Relaxed point defects in MoSSe (Cm)

Each is one defect in a periodic cell, named by the atoms that it adds and removes. Nearby atoms may have rearranged, and its site needn't be the most stable one. Unless it was free, the lattice is the bulk crystal's, which may come from another functional.

One Se vacancy (Mo18S18Se17, charge -3, atomic moments summing to 0.9 μB), loosely relaxed in r2SCAN+rVV10:
53
Lattice="0 9.7234 0 7.1696 4.8617 -5.5112 -5.0096 4.8617 -11.148" pbc="T T T"
Mo 1.788 11.346 -13.916
Mo 1.781 14.602 -13.884
Mo 1.788 17.84 -13.915
Se -0.025 9.731 -13.219
Se -0.028 12.966 -13.214
Se -0.033 16.232 -13.21
S 3.143 9.732 -12.779
S 3.143 12.971 -12.775
S 3.152 16.229 -12.769
Mo -4.973 8.111 -11.17
Mo -4.925 14.628 -11.21
Mo 1.414 6.485 -11.118
Mo 1.413 9.724 -11.121
Mo 1.413 12.964 -11.12
S -0.201 8.105 -10.39
S -0.204 11.345 -10.392
S -0.204 14.586 -10.393
Se -3.402 6.497 -9.992
Se 2.985 8.107 -9.977
Se -3.435 9.739 -9.988
Se 2.983 11.35 -9.977
Se -3.414 12.976 -10.019
Se 2.979 14.586 -9.96
Mo 1.03 4.855 -8.333
Mo 1.05 8.102 -8.341
Mo 1.044 11.339 -8.34
Se -0.769 6.493 -7.607
Se 5.698 8.045 -7.55
Se -0.751 9.719 -7.59
Se 5.73 11.427 -7.572
Se -0.768 12.947 -7.593
S 2.423 6.468 -7.222
S 2.424 9.724 -7.218
S 2.416 12.962 -7.212
Mo 0.713 6.477 -5.547
Mo 0.719 9.692 -5.529
Mo 0.706 12.942 -5.529
S 5.577 6.464 -4.881
S 5.606 13.027 -4.884
S -0.897 4.851 -4.796
S 5.578 9.724 -4.804
S -0.884 8.12 -4.723
S -0.864 11.293 -4.68
Se 2.273 4.85 -4.412
Se 2.331 8.082 -4.439
Se 2.3 11.337 -4.395
Mo 0.354 4.857 -2.753
Mo 0.472 8.079 -2.756
Mo 0.432 1.649 -2.645
S 1.814 9.716 -1.673
S 1.793 3.284 -1.642
S 1.771 6.457 -1.638
Mo 0.018 6.476 -0.014

One interstitial S atom (Mo18S19Se18, charge -2), loosely relaxed in r2SCAN+rVV10:
55
Lattice="0 9.7234 0 7.1696 4.8617 -5.5112 -5.0096 4.8617 -11.148" pbc="T T T"
Mo 1.598 11.322 -13.909
Mo 1.621 14.572 -13.917
Mo 1.591 17.791 -13.93
Se -0.196 9.698 -13.164
Se -0.177 12.959 -13.16
Se -0.162 16.178 -13.132
S 2.945 9.684 -12.823
S 2.984 12.941 -12.819
S 3.031 16.193 -12.828
Mo 1.387 6.469 -11.105
Mo 1.298 9.708 -11.109
Mo 1.332 12.952 -11.113
S -0.218 8.056 -10.291
S -0.277 11.345 -10.306
S -0.212 14.597 -10.297
Se 3.02 8.138 -10.091
Se 3.012 14.551 -10.067
Se -3.528 9.708 -9.953
Se 2.929 11.32 -10.014
Se -3.539 12.958 -9.952
Se -3.545 6.464 -9.933
Mo 1.209 8.123 -8.341
Mo 1.007 11.33 -8.283
Mo 1.182 14.584 -8.33
Se 5.787 8.114 -7.653
Se 5.8 11.337 -7.66
Se 5.78 14.568 -7.656
Se -0.549 6.5 -7.595
Se -0.687 9.67 -7.54
Se -0.704 13.028 -7.532
S 2.623 6.494 -7.273
S 2.544 9.783 -7.238
S 2.511 12.93 -7.247
S -2.515 6.322 -6.17
Mo 0.953 6.483 -5.536
Mo 7.129 8.086 -5.514
Mo 0.865 9.719 -5.531
Mo 7.135 11.328 -5.522
Mo 0.853 12.966 -5.52
Mo 7.119 14.569 -5.515
S 5.468 6.472 -4.87
S 5.484 9.712 -4.865
S 5.468 12.94 -4.879
S -0.671 4.894 -4.793
S -0.687 8.076 -4.81
S -0.769 11.335 -4.818
Se 2.465 4.839 -4.371
Se 2.461 8.138 -4.365
Se 2.407 11.346 -4.37
Mo 0.44 11.336 -2.756
Mo 0.496 4.853 -2.744
Mo 0.48 8.098 -2.749
S 1.782 3.219 -1.568
S 1.796 6.483 -1.565
S 1.771 9.73 -1.566

One interstitial S atom (Mo18S19Se18, charge -1, atomic moments summing to 0.8 μB), loosely relaxed in r2SCAN+rVV10:
55
Lattice="0 9.7234 0 7.1696 4.8617 -5.5112 -5.0096 4.8617 -11.148" pbc="T T T"
Mo 1.602 11.328 -13.912
Mo 1.604 14.584 -13.929
Mo 1.597 17.791 -13.93
Se -0.192 9.701 -13.177
Se -0.188 12.963 -13.176
Se -0.177 16.188 -13.142
S 2.95 9.678 -12.836
S 2.96 12.976 -12.836
S 3.015 16.192 -12.821
Mo 1.359 6.468 -11.105
Mo 1.3 9.696 -11.126
Mo 1.314 12.965 -11.131
S -0.239 8.067 -10.301
S -0.267 11.338 -10.316
S -0.234 14.589 -10.299
Se 2.986 8.119 -10.075
Se 2.922 11.333 -10.066
Se 2.991 14.556 -10.072
Se -3.533 9.712 -9.95
Se -3.54 6.47 -9.932
Se -3.536 12.956 -9.949
Mo 1.159 8.118 -8.334
Mo 1.041 11.327 -8.293
Mo 1.163 14.562 -8.332
Se 5.796 8.106 -7.653
Se 5.81 11.338 -7.663
Se 5.793 14.57 -7.653
Se -0.567 6.469 -7.554
Se -0.687 9.686 -7.537
Se -0.69 12.991 -7.534
S 2.59 6.485 -7.273
S 2.544 9.751 -7.253
S 2.531 12.931 -7.255
S -2.51 6.437 -6.1
Mo 0.952 6.474 -5.513
Mo 7.131 8.087 -5.514
Mo 0.882 9.719 -5.532
Mo 7.138 11.329 -5.522
Mo 0.874 12.954 -5.525
Mo 7.128 14.571 -5.513
S 5.472 6.471 -4.87
S 5.479 9.716 -4.88
S 5.474 12.944 -4.881
S -0.66 4.867 -4.781
S -0.665 8.087 -4.788
S -0.752 11.334 -4.816
Se 2.473 4.832 -4.364
Se 2.471 8.131 -4.363
Se 2.426 11.342 -4.37
Mo 0.455 11.334 -2.755
Mo 0.502 4.846 -2.738
Mo 0.498 8.101 -2.74
S 1.79 3.217 -1.56
S 1.805 6.479 -1.559
S 1.785 9.734 -1.558

One interstitial Se atom (Mo18S18Se19, charge -2), loosely relaxed in r2SCAN+rVV10:
55
Lattice="0 9.7234 0 7.1696 4.8617 -5.5112 -5.0096 4.8617 -11.148" pbc="T T T"
Mo 1.491 11.228 -14.019
Mo 1.53 14.6 -13.965
Mo 1.592 17.788 -13.913
Se -0.218 9.653 -13.108
Se -0.225 12.932 -13.079
Se -0.193 16.196 -13.102
S 2.974 9.709 -12.879
S 3.007 16.16 -12.874
S 2.638 12.907 -12.82
Mo 1.383 9.68 -11.128
Mo 1.404 16.168 -11.103
Mo 1.288 13.026 -10.93
S -0.145 8.072 -10.251
S -0.219 11.282 -10.277
S -0.295 14.66 -10.279
Se 3.087 8.103 -10.116
Se 3.035 11.316 -10.082
Se 3.154 14.578 -10.134
Se -3.642 6.433 -10.007
Se -3.617 9.676 -9.978
Se -3.603 12.944 -10.009
Mo 1.291 14.497 -8.469
Mo 1.308 8.127 -8.333
Mo 1.224 11.338 -8.336
Se 5.713 8.097 -7.707
Se 5.741 11.341 -7.7
Se 5.716 14.554 -7.725
Se -0.28 6.403 -7.553
Se -0.526 9.722 -7.606
Se -0.591 12.961 -7.589
Se -2.451 7.436 -7.328
S 2.667 6.428 -7.237
S 2.656 9.759 -7.215
S 2.628 12.943 -7.202
Mo 7.03 14.565 -5.584
Mo 7.016 8.062 -5.536
Mo 0.905 9.714 -5.541
Mo 7.057 11.301 -5.549
Mo 0.877 12.957 -5.521
Mo 0.978 6.487 -5.442
S -0.726 4.885 -4.873
S 5.34 6.434 -4.944
S 5.378 9.711 -4.896
S -0.754 11.326 -4.887
S 5.42 12.925 -4.865
S -0.699 8.088 -4.84
Se 2.443 4.816 -4.31
Se 2.47 8.147 -4.308
Se 2.405 11.346 -4.339
Mo 0.408 4.847 -2.785
Mo 0.441 8.105 -2.767
Mo 0.389 11.313 -2.791
S 1.681 3.215 -1.578
S 1.724 6.459 -1.575
S 1.718 9.733 -1.578

One interstitial Mo atom (Mo19S18Se18, charge +4, atomic moments summing to 1.8 μB), loosely relaxed in r2SCAN+rVV10:
55
Lattice="0 9.7234 0 7.1696 4.8617 -5.5112 -5.0096 4.8617 -11.148" pbc="T T T"
Mo 1.908 11.34 -13.883
Mo 1.941 14.588 -13.864
Mo 1.941 17.816 -13.863
Se 0.11 9.716 -13.183
Se 0.111 12.965 -13.178
Se 0.113 16.202 -13.192
S 3.303 9.757 -12.714
S 3.297 12.929 -12.709
S 3.294 16.205 -12.735
Mo -4.946 8.101 -11.129
Mo 1.521 9.714 -11.086
Mo -4.946 11.338 -11.128
Mo 1.519 12.948 -11.078
Mo -4.946 14.579 -11.128
Mo 1.532 16.193 -11.101
S -0.1 8.112 -10.45
S -0.114 11.333 -10.4
S -0.099 14.556 -10.446
Se -3.344 6.483 -10.044
Se -3.338 9.726 -10.04
Se -3.339 12.962 -10.04
Se 3.08 8.094 -9.924
Se 3.076 14.58 -9.914
Se 3.027 11.323 -9.796
Mo 1.094 8.14 -8.364
Mo 1.084 14.541 -8.356
Mo 1.037 11.346 -8.288
Se -0.699 6.49 -7.857
Se -0.763 9.729 -7.661
Se -0.774 12.96 -7.66
Se 5.702 8.094 -7.505
Se 5.686 11.345 -7.489
Se 5.701 14.592 -7.504
S 2.418 6.482 -7.219
S 2.424 9.733 -7.168
S 2.423 12.966 -7.157
Mo -2.295 6.496 -5.99
Mo 0.656 6.484 -5.608
Mo 0.665 9.72 -5.57
Mo 0.656 12.956 -5.57
S -0.939 4.853 -4.815
S -0.945 8.118 -4.806
S -0.932 11.336 -4.807
S 5.629 6.48 -4.74
S 5.637 9.718 -4.719
S 5.639 12.962 -4.718
Se 2.219 4.88 -4.436
Se 2.223 8.089 -4.435
Se 2.245 11.346 -4.426
Mo 0.329 1.618 -2.771
Mo 0.307 4.874 -2.757
Mo 0.311 8.09 -2.754
S 1.73 3.252 -1.7
S 1.735 6.482 -1.696
S 1.731 9.716 -1.697

One interstitial Mo atom (Mo19S18Se18, charge +3, atomic moments summing to 2.7 μB), loosely relaxed in r2SCAN+rVV10:
55
Lattice="0 9.7234 0 7.1696 4.8617 -5.5112 -5.0096 4.8617 -11.148" pbc="T T T"
Mo 1.873 11.34 -13.887
Mo 1.914 14.587 -13.868
Mo 1.914 17.817 -13.866
Se 0.079 9.713 -13.18
Se 0.08 12.97 -13.175
Se 0.092 16.202 -13.182
S 3.267 9.762 -12.717
S 3.262 12.928 -12.716
S 3.275 16.206 -12.744
Mo -4.965 8.101 -11.136
Mo 1.494 9.711 -11.087
Mo -4.96 11.338 -11.131
Mo 1.494 12.951 -11.079
Mo -4.966 14.578 -11.135
Mo 1.523 16.194 -11.098
S -0.111 8.102 -10.422
S -0.136 11.334 -10.381
S -0.109 14.566 -10.417
Se -3.373 6.482 -10.042
Se -3.358 9.726 -10.037
Se -3.359 12.964 -10.037
Se 3.081 8.1 -9.941
Se 3.076 14.575 -9.93
Se 2.992 11.323 -9.824
Mo 1.121 8.136 -8.352
Mo 1.049 11.344 -8.279
Mo 1.112 14.541 -8.341
Se -0.686 6.489 -7.858
Se -0.744 9.72 -7.647
Se -0.755 12.966 -7.646
Se 5.71 8.1 -7.532
Se 5.697 11.345 -7.512
Se 5.71 14.586 -7.531
S 2.455 6.482 -7.212
S 2.455 9.737 -7.168
S 2.453 12.958 -7.157
Mo -2.319 6.505 -5.989
Mo 0.707 6.481 -5.596
Mo 0.701 9.72 -5.57
Mo 0.69 12.957 -5.569
S -0.921 4.856 -4.824
S 5.605 6.481 -4.757
S -0.912 8.11 -4.819
S -0.91 11.335 -4.818
S 5.618 9.722 -4.73
S 5.62 12.962 -4.729
Se 2.252 4.878 -4.424
Se 2.259 8.09 -4.422
Se 2.27 11.346 -4.415
Mo 0.342 1.617 -2.774
Mo 0.328 4.879 -2.759
Mo 0.332 8.082 -2.754
S 1.735 3.251 -1.686
S 1.748 6.482 -1.679
S 1.738 9.717 -1.683

S in place of one Mo atom (Mo17S19Se18, charge +2, atomic moments summing to 1.6 μB), loosely relaxed in r2SCAN+rVV10:
54
Lattice="0 9.7234 0 7.1696 4.8617 -5.5112 -5.0096 4.8617 -11.148" pbc="T T T"
Mo 1.745 11.397 -13.859
Mo 1.762 14.588 -13.874
Mo 1.751 17.786 -13.864
Se -0.038 9.725 -13.164
Se -0.045 12.986 -13.117
Se -0.038 16.2 -13.117
S 3.123 9.733 -12.8
S 3.161 12.988 -12.761
S 3.159 16.198 -12.762
Mo 1.459 6.477 -11.078
Mo 1.45 9.725 -11.108
Mo 1.457 12.973 -11.079
S -4.314 14.584 -11.15
S -0.156 8.106 -10.366
S -0.155 11.346 -10.363
S -0.16 14.588 -10.353
Se -3.393 6.595 -9.964
Se 3.03 8.114 -9.963
Se -3.446 9.727 -9.993
Se 3.029 11.345 -9.964
Se -3.386 12.87 -9.974
Se 3.038 14.589 -9.939
Mo 1.094 4.861 -8.322
Mo 1.095 8.102 -8.326
Mo 1.096 11.347 -8.326
Se -0.722 6.483 -7.633
Se 5.661 8.087 -7.582
Se -0.718 9.723 -7.638
Se 5.656 11.354 -7.579
Se -0.722 12.965 -7.632
Se 5.74 14.579 -7.59
S 2.462 6.483 -7.203
S 2.461 9.728 -7.201
S 2.463 12.971 -7.202
Mo 0.72 6.473 -5.562
Mo 0.718 9.717 -5.559
Mo 0.72 12.963 -5.561
Mo 7.1 8.154 -5.49
Mo 7.096 11.29 -5.488
S -0.91 4.857 -4.851
S -0.915 8.09 -4.884
S -0.911 11.345 -4.88
S 5.593 6.498 -4.748
S 5.476 9.721 -4.743
S 5.589 12.941 -4.749
Se 2.27 4.862 -4.394
Se 2.296 8.091 -4.427
Se 2.298 11.354 -4.427
Mo 0.298 8.085 -2.852
Mo 0.298 4.862 -2.78
Mo 0.305 11.354 -2.846
S 1.798 9.718 -1.783
S 1.645 3.243 -1.667
S 1.644 6.484 -1.666

S in place of one Mo atom (Mo17S19Se18, charge +4), loosely relaxed in r2SCAN+rVV10:
54
Lattice="0 9.7234 0 7.1696 4.8617 -5.5112 -5.0096 4.8617 -11.148" pbc="T T T"
Mo 1.744 11.394 -13.882
Mo 1.758 14.587 -13.889
Mo 1.747 17.785 -13.883
Se -0.041 9.722 -13.172
Se -0.045 12.978 -13.124
Se -0.043 16.2 -13.121
S 3.118 9.729 -12.813
S 3.157 12.988 -12.773
S 3.154 16.198 -12.774
Mo 1.454 6.479 -11.084
Mo 1.452 9.724 -11.113
Mo 1.459 12.968 -11.084
S -4.167 14.591 -11.102
S -0.156 8.109 -10.366
S -0.153 11.342 -10.365
S -0.159 14.585 -10.356
Se -3.347 6.629 -9.955
Se 3.027 8.112 -9.962
Se -3.443 9.729 -9.999
Se 3.026 11.344 -9.964
Se -3.348 12.825 -9.963
Se 3.033 14.59 -9.939
Mo 1.088 4.858 -8.318
Mo 1.089 8.105 -8.323
Mo 1.09 11.347 -8.323
Se -0.728 6.482 -7.632
Se 5.647 8.085 -7.581
Se -0.725 9.723 -7.632
Se 5.634 11.36 -7.581
Se -0.73 12.963 -7.625
Se 5.751 14.581 -7.516
S 2.448 6.484 -7.201
S 2.451 9.73 -7.195
S 2.453 12.97 -7.197
Mo 0.711 3.247 -5.552
Mo 0.709 6.475 -5.558
Mo 7.106 8.161 -5.503
Mo 0.712 9.714 -5.546
Mo 7.092 11.277 -5.505
S -0.92 4.86 -4.851
S -0.929 8.092 -4.879
S -0.915 11.344 -4.868
S 5.603 6.48 -4.77
S 5.466 9.715 -4.751
S 5.586 12.939 -4.764
Se 2.259 4.869 -4.393
Se 2.289 8.093 -4.417
Se 2.289 11.358 -4.422
Mo 0.297 1.636 -2.833
Mo 0.285 4.865 -2.776
Mo 0.276 8.094 -2.845
S 1.831 9.718 -1.809
S 1.645 3.253 -1.677
S 1.637 6.489 -1.676

S in place of one Mo atom (Mo17S19Se18, charge -4), loosely relaxed in r2SCAN+rVV10:
54
Lattice="0 9.7234 0 7.1696 4.8617 -5.5112 -5.0096 4.8617 -11.148" pbc="T T T"
Mo 2.139 12.907 -16.506
S 1.93 10.509 -16.271
Mo 1.836 11.407 -14.067
Mo 1.815 17.741 -13.856
Mo 1.796 14.588 -13.842
Se 0.051 9.743 -13.195
Se -0.029 16.186 -13.156
Se 0.003 12.941 -13.119
S 3.145 9.753 -12.81
S 3.154 12.935 -12.738
S 3.207 16.172 -12.741
Mo 1.469 9.704 -11.063
Mo 1.456 16.178 -11.104
Mo 1.446 12.961 -11.021
S -0.149 8.09 -10.4
S -0.158 11.314 -10.381
S -0.183 14.582 -10.372
Se 3.049 8.074 -9.972
Se -3.439 9.764 -9.979
Se 3.04 11.329 -9.961
Se -3.439 12.959 -9.979
Se 3.05 14.588 -9.956
Se -3.084 6.719 -9.846
Mo 1.092 8.066 -8.352
Mo 1.088 11.318 -8.351
Mo 1.093 14.575 -8.351
Se -0.733 9.694 -7.665
Se -0.732 12.945 -7.655
Se 5.732 14.554 -7.673
Se -0.722 6.456 -7.634
Se 5.76 8.017 -7.556
Se 5.712 11.314 -7.584
S 2.472 6.457 -7.222
S 2.463 9.694 -7.235
S 2.468 12.952 -7.234
Mo 0.74 6.443 -5.583
Mo 0.721 9.698 -5.601
Mo 0.734 12.938 -5.591
Mo 7.161 11.341 -5.525
S -0.887 8.059 -4.869
S -0.896 11.326 -4.907
S -0.88 4.831 -4.83
S 5.177 6.705 -4.756
S 5.558 9.739 -4.753
S 5.571 12.921 -4.737
Se 2.322 11.318 -4.486
Se 2.296 4.824 -4.402
Se 2.278 8.081 -4.442
Mo 0.373 11.259 -2.898
Mo 0.355 4.834 -2.777
Mo 0.353 8.052 -2.822
S 1.713 9.705 -1.747
S 1.675 3.15 -1.639
S 1.723 6.463 -1.646

S in place of one Mo atom (Mo17S19Se18, charge +1, atomic moments summing to 2.4 μB), loosely relaxed in r2SCAN+rVV10:
54
Lattice="0 9.7234 0 7.1696 4.8617 -5.5112 -5.0096 4.8617 -11.148" pbc="T T T"
Mo 1.749 11.384 -13.857
Mo 1.762 14.587 -13.877
Mo 1.754 17.796 -13.862
Se -0.039 9.725 -13.17
Se -0.047 12.98 -13.135
Se -0.041 16.205 -13.136
S 3.126 9.73 -12.784
S 3.159 12.986 -12.756
S 3.157 16.2 -12.757
Mo 1.442 6.475 -11.085
Mo 1.437 9.724 -11.103
Mo 1.441 12.973 -11.087
S -4.247 14.588 -11.142
S -0.172 8.106 -10.37
S -0.172 11.347 -10.368
S -0.178 14.588 -10.361
Se 3.016 8.11 -9.964
Se -3.44 9.726 -9.986
Se 3.015 11.347 -9.965
Se -3.379 12.859 -9.958
Se -3.381 6.599 -9.949
Se 3.022 14.59 -9.947
Mo 1.078 4.861 -8.326
Mo 1.08 8.102 -8.329
Mo 1.081 11.346 -8.328
Se -0.733 6.485 -7.627
Se 5.678 8.087 -7.582
Se -0.731 9.725 -7.631
Se 5.675 11.355 -7.581
Se -0.734 12.967 -7.626
Se 5.742 14.581 -7.586
S 2.453 6.484 -7.209
S 2.452 9.728 -7.207
S 2.455 12.972 -7.209
Mo 0.716 6.477 -5.561
Mo 0.714 9.718 -5.557
Mo 0.716 12.963 -5.561
Mo 7.114 8.152 -5.491
Mo 7.111 11.289 -5.492
S -0.918 8.096 -4.867
S -0.914 11.346 -4.865
S -0.91 4.86 -4.844
S 5.574 6.507 -4.755
S 5.482 9.721 -4.753
S 5.565 12.928 -4.76
Se 2.275 4.864 -4.404
Se 2.301 8.094 -4.433
Se 2.3 11.354 -4.433
Mo 0.314 4.86 -2.781
Mo 0.319 8.084 -2.842
Mo 0.323 11.353 -2.838
S 1.83 9.717 -1.781
S 1.665 3.244 -1.661
S 1.665 6.479 -1.661

S in place of one Mo atom (Mo17S19Se18, charge +3, atomic moments summing to 0.8 μB), loosely relaxed in r2SCAN+rVV10:
54
Lattice="0 9.7234 0 7.1696 4.8617 -5.5112 -5.0096 4.8617 -11.148" pbc="T T T"
Mo 1.737 11.413 -13.872
Mo 1.756 14.59 -13.879
Mo 1.739 17.77 -13.891
Se -0.041 9.728 -13.18
Se -0.053 12.988 -13.118
Se -0.046 16.198 -13.118
S 3.109 9.733 -12.827
S 3.158 12.994 -12.766
S 3.152 16.198 -12.767
Mo 1.454 6.48 -11.079
Mo 1.447 9.72 -11.117
Mo 1.456 12.969 -11.083
S -4.206 14.593 -11.109
S -0.16 8.108 -10.368
S -0.156 11.339 -10.369
S -0.162 14.586 -10.354
Se -3.362 6.63 -9.954
Se 3.027 8.114 -9.968
Se -3.451 9.737 -9.998
Se 3.024 11.339 -9.97
Se -3.356 12.841 -9.959
Se 3.033 14.589 -9.936
Mo 1.088 4.859 -8.32
Mo 1.089 8.104 -8.327
Mo 1.089 11.343 -8.327
Se -0.727 6.482 -7.631
Se 5.655 8.086 -7.578
Se -0.726 9.722 -7.634
Se 5.649 11.345 -7.586
Se -0.728 12.961 -7.628
Se 5.765 14.583 -7.504
S 2.453 6.484 -7.205
S 2.455 9.727 -7.199
S 2.455 12.967 -7.203
Mo 0.714 3.242 -5.557
Mo 0.714 6.469 -5.562
Mo 0.714 9.715 -5.553
Mo 7.105 8.163 -5.504
Mo 7.105 11.297 -5.517
S -0.918 4.856 -4.858
S -0.915 8.09 -4.866
S -0.913 11.342 -4.869
S 5.481 9.731 -4.755
S 5.586 12.956 -4.759
S 5.578 6.511 -4.744
Se 2.268 4.861 -4.403
Se 2.29 8.091 -4.42
Se 2.291 11.353 -4.422
Mo 0.293 4.857 -2.79
Mo 0.297 8.084 -2.826
Mo 0.299 11.338 -2.831
S 1.827 9.715 -1.789
S 1.644 3.246 -1.673
S 1.652 6.467 -1.679

Se in place of one Mo atom (Mo17S18Se19, charge -2), loosely relaxed in r2SCAN+rVV10:
54
Lattice="0 9.7234 0 7.1696 4.8617 -5.5112 -5.0096 4.8617 -11.148" pbc="T T T"
Mo 2.162 13.069 -16.629
Mo 2.16 16.11 -16.643
Se 2.079 9.714 -16.035
Mo 1.788 14.592 -13.864
Mo 1.788 11.406 -13.841
Mo 1.791 17.776 -13.844
Se -0.017 9.729 -13.175
Se -0.033 12.991 -13.137
Se -0.029 16.201 -13.138
S 3.166 9.733 -12.762
S 3.174 12.993 -12.735
S 3.172 16.195 -12.732
Mo 1.442 6.47 -11.085
Mo 1.439 9.719 -11.1
Mo 1.444 12.98 -11.089
S -0.173 8.105 -10.376
S -0.168 11.349 -10.383
S -0.178 14.586 -10.364
Se -3.378 6.611 -9.953
Se 3.021 8.107 -9.965
Se -3.388 9.74 -9.957
Se 3.019 11.347 -9.968
Se -3.361 12.848 -9.947
Se 3.034 14.59 -9.95
Mo 1.08 8.103 -8.339
Mo 1.081 11.345 -8.341
Mo 1.085 14.585 -8.336
Se -0.731 6.483 -7.628
Se 5.737 8.083 -7.58
Se -0.732 9.726 -7.637
Se 5.732 11.345 -7.591
Se -0.73 12.968 -7.633
Se 5.731 14.578 -7.628
S 2.462 6.485 -7.22
S 2.459 9.726 -7.225
S 2.462 12.967 -7.222
Mo 0.73 6.476 -5.575
Mo 0.726 9.717 -5.579
Mo 0.729 12.957 -5.578
S -0.887 11.345 -4.851
S -0.884 4.856 -4.832
S -0.888 8.094 -4.849
S 5.496 9.731 -4.756
S 5.49 6.649 -4.738
S 5.476 12.809 -4.745
Se 2.3 4.857 -4.418
Se 2.299 8.097 -4.439
Se 2.301 11.34 -4.444
Mo 0.36 4.853 -2.784
Mo 0.367 8.087 -2.818
Mo 0.368 11.335 -2.822
S 1.717 3.225 -1.66
S 1.722 6.484 -1.662
S 1.74 9.716 -1.725

Se in place of one Mo atom (Mo17S18Se19, charge -4), relaxed in r2SCAN+rVV10:
54
Lattice="0 9.7234 0 7.1696 4.8617 -5.5112 -5.0096 4.8617 -11.148" pbc="T T T"
Mo 2.162 13.059 -16.625
Mo 2.148 16.089 -16.609
Se 2.06 9.736 -15.795
Mo 1.808 17.703 -13.872
Mo 1.804 11.485 -13.84
Mo 1.796 14.572 -13.845
Se -0.004 9.718 -13.182
Se -0.061 12.992 -13.137
Se -0.041 16.197 -13.132
S 3.162 9.726 -12.773
S 3.225 13.007 -12.721
S 3.202 16.175 -12.721
Mo 1.446 9.717 -11.092
Mo 1.454 12.978 -11.108
Mo 1.448 16.19 -11.09
S -0.172 8.101 -10.391
S -0.162 11.351 -10.398
S -0.168 14.582 -10.367
Se 3.027 8.102 -9.971
Se 3.027 11.348 -9.974
Se -3.324 6.655 -9.931
Se -3.383 9.722 -9.949
Se -3.326 12.792 -9.947
Se 3.036 14.588 -9.946
Mo 1.079 8.098 -8.352
Mo 1.08 11.357 -8.356
Mo 1.09 4.87 -8.329
Se -0.744 9.732 -7.655
Se -0.742 6.493 -7.638
Se 5.735 8.082 -7.576
Se 5.74 11.366 -7.58
Se -0.738 12.969 -7.646
Se 5.726 14.576 -7.646
S 2.468 6.492 -7.221
S 2.447 9.73 -7.234
S 2.466 12.969 -7.226
Mo 0.725 6.484 -5.588
Mo 0.711 9.719 -5.588
Mo 0.726 12.96 -5.594
S -0.907 8.095 -4.877
S -0.9 11.356 -4.87
S -0.888 4.86 -4.836
S 5.445 6.692 -4.721
S 5.492 9.706 -4.736
S 5.47 12.759 -4.75
Se 2.305 8.101 -4.464
Se 2.299 11.343 -4.458
Se 2.295 4.858 -4.415
Mo 0.368 8.107 -2.863
Mo 0.354 4.856 -2.782
Mo 0.356 11.333 -2.844
S 1.707 3.219 -1.663
S 1.7 6.501 -1.654
S 1.724 9.713 -1.747

Se in place of one Mo atom (Mo17S18Se19, charge -1, atomic moments summing to 0.8 μB), loosely relaxed in r2SCAN+rVV10:
54
Lattice="0 9.7234 0 7.1696 4.8617 -5.5112 -5.0096 4.8617 -11.148" pbc="T T T"
Mo 2.159 13.047 -16.631
Mo 2.16 16.127 -16.645
Se 2.081 9.719 -16.002
Mo 1.787 11.402 -13.835
Mo 1.787 14.591 -13.848
Mo 1.789 17.776 -13.834
Se -0.018 9.728 -13.163
Se -0.036 12.988 -13.132
Se -0.033 16.199 -13.129
S 3.168 9.732 -12.752
S 3.174 12.989 -12.727
S 3.173 16.195 -12.722
Mo 1.441 6.474 -11.081
Mo 1.44 9.72 -11.094
Mo 1.441 12.974 -11.086
S -0.176 8.106 -10.37
S -0.171 11.347 -10.375
S -0.178 14.586 -10.362
Se 3.022 8.108 -9.962
Se -3.408 9.734 -9.961
Se 3.021 11.347 -9.965
Se -3.377 6.613 -9.946
Se -3.373 12.848 -9.947
Se 3.031 14.588 -9.95
Mo 1.082 8.102 -8.337
Mo 1.082 11.344 -8.339
Mo 1.087 14.584 -8.335
Se -0.729 6.482 -7.631
Se 5.738 8.079 -7.582
Se -0.732 9.725 -7.641
Se 5.735 11.353 -7.592
Se -0.729 12.968 -7.635
Se 5.741 14.58 -7.649
S 2.465 6.483 -7.224
S 2.463 9.726 -7.227
S 2.466 12.968 -7.225
Mo 0.733 6.471 -5.58
Mo 0.728 9.718 -5.587
Mo 0.732 12.963 -5.581
S -0.886 8.091 -4.865
S -0.886 11.35 -4.869
S -0.884 4.856 -4.834
S 5.483 6.646 -4.732
S 5.521 9.728 -4.749
S 5.482 12.809 -4.737
Se 2.304 8.096 -4.456
Se 2.306 11.344 -4.456
Se 2.3 4.858 -4.418
Mo 0.36 4.855 -2.786
Mo 0.369 8.106 -2.835
Mo 0.366 11.323 -2.838
S 1.713 3.22 -1.665
S 1.719 6.492 -1.666
S 1.722 9.72 -1.738

Se in place of one Mo atom (Mo17S18Se19, charge -3, atomic moments summing to 0.9 μB), relaxed in r2SCAN+rVV10:
54
Lattice="0 9.7234 0 7.1696 4.8617 -5.5112 -5.0096 4.8617 -11.148" pbc="T T T"
Mo 2.161 13.066 -16.625
Mo 2.156 16.096 -16.627
Se 2.058 9.717 -15.899
Mo 1.791 14.586 -13.852
Mo 1.799 17.728 -13.853
Mo 1.795 11.459 -13.837
Se -0.011 9.725 -13.181
Se -0.049 12.995 -13.131
Se -0.04 16.197 -13.13
S 3.162 9.73 -12.774
S 3.199 13.005 -12.723
S 3.19 16.183 -12.723
Mo 1.441 9.717 -11.1
Mo 1.448 12.983 -11.092
Mo 1.445 16.191 -11.085
S -0.172 8.104 -10.384
S -0.163 11.35 -10.392
S -0.175 14.586 -10.364
Se 3.023 8.107 -9.97
Se -3.386 9.732 -9.95
Se 3.021 11.346 -9.974
Se -3.358 6.628 -9.948
Se -3.346 12.821 -9.95
Se 3.036 14.59 -9.946
Mo 1.088 4.866 -8.334
Mo 1.08 8.101 -8.346
Mo 1.081 11.349 -8.35
Se -0.734 6.487 -7.634
Se 5.737 8.082 -7.578
Se -0.736 9.729 -7.647
Se 5.738 11.355 -7.586
Se -0.733 12.969 -7.641
Se 5.729 14.578 -7.64
S 2.465 6.488 -7.222
S 2.455 9.727 -7.232
S 2.464 12.968 -7.226
Mo 0.729 6.478 -5.582
Mo 0.721 9.718 -5.587
Mo 0.728 12.959 -5.586
S -0.894 8.095 -4.863
S -0.892 11.349 -4.862
S -0.886 4.857 -4.835
S 5.471 6.669 -4.731
S 5.494 9.72 -4.744
S 5.475 12.783 -4.748
Se 2.301 8.099 -4.452
Se 2.3 11.341 -4.453
Se 2.297 4.857 -4.418
Mo 0.357 4.854 -2.785
Mo 0.369 8.098 -2.839
Mo 0.364 11.334 -2.835
S 1.711 3.222 -1.661
S 1.711 6.492 -1.659
S 1.735 9.715 -1.74
